Relaxed structures from a DFT study of Ge on Si's site next to interstitial Cr in Si (Fd-3m)

They can include metastable forms, forms that only their symmetry keeps from distorting, and reference structures, such as a clean host or a free molecule. Many lattices were held, and may come from another functional. Learned potentials proposed many of the starting structures, and made any amorphous part.

A supercell with the defect (1 Cr, 1 Ge and 215 Si atoms, charge +1, net moment 5 μB), relaxed in HSE06:
217
Lattice="16.3327 0 0 0 0 16.3327 0 -16.3327 0" pbc="T T T"
Si 0.682 -15.651 0.681
Si 6.125 -15.651 0.681
Si 11.567 -15.651 0.68
Si 3.404 -12.929 0.682
Si 8.845 -12.929 0.679
Si 14.291 -12.93 0.68
Si 0.682 -10.208 0.681
Si 6.125 -10.208 0.681
Si 11.567 -10.208 0.68
Si 3.404 -7.487 0.68
Si 8.845 -7.488 0.682
Si 14.291 -7.487 0.681
Si 0.682 -4.765 0.68
Si 6.125 -4.766 0.681
Si 11.567 -4.765 0.681
Si 3.404 -2.041 0.68
Si 8.845 -2.041 0.681
Si 14.291 -2.041 0.681
Si 4.765 -14.289 2.04
Si 10.207 -14.289 2.038
Si 15.655 -14.287 2.038
Si 2.044 -11.567 2.041
Si 7.486 -11.568 2.04
Si 12.931 -11.566 2.035
Si 4.764 -8.847 2.041
Si 10.207 -8.848 2.04
Si 15.652 -8.85 2.038
Si 2.044 -6.126 2.038
Si 7.484 -6.126 2.039
Si 12.928 -6.127 2.039
Si 4.769 -3.401 2.037
Si 10.206 -3.404 2.039
Si 15.654 -3.403 2.038
Si 2.045 -0.678 2.039
Si 7.483 -0.68 2.037
Si 12.93 -0.679 2.038
Si 3.404 -15.651 3.401
Si 8.838 -15.648 3.393
Si 14.291 -15.649 3.393
Si 0.682 -12.928 3.401
Si 6.124 -12.929 3.401
Si 11.564 -12.921 3.393
Si 3.404 -10.209 3.402
Si 8.845 -10.207 3.401
Si 14.291 -10.211 3.398
Si 0.684 -7.494 3.394
Si 6.125 -7.487 3.401
Si 11.568 -7.488 3.4
Si 3.414 -4.768 3.392
Si 8.842 -4.764 3.398
Si 14.291 -4.764 3.396
Si 0.682 -2.042 3.396
Si 6.125 -2.041 3.401
Si 11.568 -2.041 3.397
Si 12.938 -14.272 4.745
Si 15.645 -6.14 4.746
Si 2.063 -3.395 4.742
Si 10.191 -0.687 4.746
Si 2.047 -14.286 4.759
Si 7.484 -14.289 4.761
Si 4.765 -11.568 4.762
Si 10.206 -11.566 4.761
Si 15.655 -11.566 4.76
Si 12.928 -8.854 4.755
Si 2.044 -8.848 4.762
Si 7.485 -8.847 4.762
Si 4.767 -6.126 4.761
Si 10.199 -6.129 4.754
Si 7.484 -3.404 4.761
Si 12.923 -3.41 4.756
Si 4.766 -0.678 4.76
Si 15.662 -0.667 4.752
Si 6.125 -15.651 6.123
Si 0.686 -15.646 6.12
Si 11.515 -15.597 6.07
Si 3.405 -12.928 6.123
Si 8.837 -12.921 6.12
Si 14.291 -12.923 6.123
Si 0.682 -10.208 6.123
Si 6.124 -10.208 6.123
Si 11.567 -10.209 6.123
Si 3.411 -7.494 6.121
Si 8.844 -7.488 6.124
Si 14.291 -7.501 6.115
Si 0.737 -4.814 6.068
Si 6.125 -4.765 6.123
Si 11.556 -4.768 6.113
Si 3.41 -2.042 6.123
Si 8.841 -2.041 6.124
Si 14.291 -2.034 6.09
Si 15.74 -3.442 7.398
Si 12.862 -0.608 7.416
Si 4.768 -14.287 7.483
Si 10.19 -14.273 7.492
Si 15.662 -14.283 7.476
Si 2.045 -11.567 7.483
Si 7.481 -11.566 7.485
Si 12.929 -11.566 7.484
Si 10.2 -8.854 7.483
Si 15.653 -8.851 7.486
Si 4.768 -8.85 7.486
Si 12.895 -6.159 7.451
Si 2.059 -6.141 7.493
Si 7.484 -6.127 7.484
Si 4.768 -3.403 7.484
Si 10.201 -3.41 7.478
Si 2.054 -0.667 7.476
Si 7.483 -0.679 7.485
Si 3.412 -15.649 8.847
Si 8.838 -15.649 8.846
Si 14.291 -15.62 8.847
Si 0.682 -12.923 8.847
Si 6.125 -12.929 8.847
Si 11.568 -12.924 8.847
Si 3.408 -10.211 8.847
Si 8.842 -10.212 8.848
Si 14.291 -10.21 8.847
Si 0.69 -7.501 8.847
Si 6.125 -7.487 8.847
Si 11.56 -7.501 8.848
Si 3.41 -4.764 8.847
Si 8.84 -4.764 8.848
Ge 14.291 -4.812 8.847
Si 0.716 -2.034 8.847
Si 6.125 -2.042 8.847
Si 11.535 -2.035 8.848
Cr 14.291 -2.032 8.848
Si 2.061 -14.272 10.2
Si 7.484 -14.288 10.209
Si 12.922 -14.283 10.216
Si 4.77 -11.567 10.207
Si 10.206 -11.567 10.209
Si 15.654 -11.566 10.209
Si 2.05 -8.854 10.21
Si 7.482 -8.851 10.207
Si 12.93 -8.851 10.208
Si 15.687 -6.159 10.243
Si 4.766 -6.127 10.21
Si 10.19 -6.141 10.2
Si 2.049 -3.41 10.215
Si 7.483 -3.403 10.209
Si 4.768 -0.679 10.208
Si 10.197 -0.667 10.216
Si 12.842 -3.446 10.295
Si 15.722 -0.608 10.277
Si 6.125 -15.651 11.571
Si 0.736 -15.597 11.623
Si 11.564 -15.647 11.574
Si 3.413 -12.921 11.574
Si 8.845 -12.929 11.57
Si 14.292 -12.924 11.57
Si 0.683 -10.209 11.571
Si 6.125 -10.208 11.571
Si 11.567 -10.209 11.571
Si 3.405 -7.488 11.57
Si 8.838 -7.495 11.574
Si 14.29 -7.501 11.579
Si 0.693 -4.768 11.582
Si 6.124 -4.765 11.571
Si 11.511 -4.817 11.627
Si 3.409 -2.041 11.57
Si 8.84 -2.042 11.57
Si 14.291 -2.035 11.603
Si 4.767 -14.289 12.931
Si 10.204 -14.287 12.934
Si 15.645 -14.273 12.948
Si 2.045 -11.567 12.932
Si 7.486 -11.568 12.931
Si 12.929 -11.567 12.932
Si 15.655 -8.855 12.938
Si 4.765 -8.848 12.931
Si 10.207 -8.849 12.931
Si 2.051 -6.129 12.939
Si 7.483 -6.126 12.932
Si 12.938 -6.142 12.948
Si 4.766 -3.404 12.932
Si 15.66 -3.41 12.937
Si 2.06 -0.687 12.948
Si 7.484 -0.678 12.932
Si 12.922 -0.667 12.941
Si 10.187 -3.396 12.951
Si 8.845 -15.652 14.293
Si 3.412 -15.648 14.3
Si 14.292 -15.649 14.3
Si 0.685 -12.921 14.301
Si 6.126 -12.929 14.293
Si 11.568 -12.929 14.293
Si 3.404 -10.207 14.293
Si 8.845 -10.209 14.293
Si 14.291 -10.211 14.296
Si 0.682 -7.488 14.294
Si 6.124 -7.488 14.293
Si 11.564 -7.495 14.301
Si 3.407 -4.764 14.296
Si 8.835 -4.769 14.303
Si 14.291 -4.765 14.298
Si 0.681 -2.041 14.298
Si 6.125 -2.042 14.293
Si 11.568 -2.042 14.298
Si 2.044 -14.289 15.655
Si 7.486 -14.29 15.652
Si 12.929 -14.288 15.654
Si 4.765 -11.568 15.652
Si 10.207 -11.568 15.652
Si 15.653 -11.566 15.657
Si 12.931 -8.851 15.656
Si 2.044 -8.847 15.653
Si 7.486 -8.848 15.652
Si 4.766 -6.126 15.654
Si 10.206 -6.126 15.655
Si 15.655 -6.127 15.654
Si 2.045 -3.404 15.654
Si 7.481 -3.402 15.657
Si 12.929 -3.403 15.655
Si 4.768 -0.68 15.655
Si 10.206 -0.678 15.654
Si 15.654 -0.679 15.655
